Relaxed surfaces of Tl3AsS3 (R3m)

Miller indices refer to the conventional cell with roughly a = 9.6 Å, c = 7.0 Å. A slab's termination, or an adsorbate's site, needn't be the most stable one. Unless it was free, the lattice is the bulk crystal's, which may come from another functional.

A (11-20) slab with H added as an adsorbate (2 As, 1 H, 6 S and 6 Tl atoms, net moment 0.3 μB), relaxed in r2SCAN+rVV10 with the first 9 atoms held:
15
Lattice="5.9934 0 0 2.7288 6.4511 0 0 0 25.0436" pbc="T T F"
Tl 5.206 0.264 6.232
S 2.352 1.041 7.171
As 5.379 5.997 8.799
S 7.652 5.839 8.887
Tl 6.309 2.363 8.99
S 2.186 0.793 10.642
Tl 3.327 3.647 10.663
Tl 4.959 0.422 11.881
S 6.547 4.019 11.902
Tl 4.657 5.693 13.541
S 3.475 2.567 13.716
H 4.964 2.56 13.826
As 6.81 2.828 13.783
S 6.672 4.366 15.369
Tl 3.41 3.578 16.316

A (11-20) slab with H added as an adsorbate (2 As, 1 H, 6 S and 6 Tl atoms), relaxed in r2SCAN+rVV10 with the first 9 atoms held:
15
Lattice="5.9934 0 0 2.7288 6.4511 0 0 0 25.0436" pbc="T T F"
Tl 5.206 0.264 6.232
S 2.352 1.041 7.171
As 5.379 5.997 8.799
S 7.652 5.839 8.887
Tl 6.309 2.363 8.99
S 2.186 0.793 10.642
Tl 3.327 3.647 10.663
Tl 4.959 0.422 11.881
S 6.547 4.019 11.902
H 4.163 6.091 11.093
S 3.324 2.58 13.592
As 7.037 2.661 13.661
Tl 4.624 5.405 13.675
S 6.677 3.965 15.428
Tl 3.518 3.138 16.341

A (11-20) slab (2 As, 6 S and 6 Tl atoms), relaxed in r2SCAN+rVV10 with the first 9 atoms held:
14
Lattice="5.9934 0 0 2.7288 6.4511 0 0 0 25.0436" pbc="T T F"
Tl 5.206 0.264 6.232
S 2.352 1.041 7.171
As 5.379 5.997 8.799
S 7.652 5.839 8.887
Tl 6.309 2.363 8.99
S 2.186 0.793 10.642
Tl 3.327 3.647 10.663
Tl 4.959 0.422 11.881
S 6.547 4.019 11.902
Tl 4.682 5.597 13.556
S 3.293 2.619 13.658
As 7.013 2.777 13.747
S 6.71 4.271 15.374
Tl 3.608 3.488 16.312
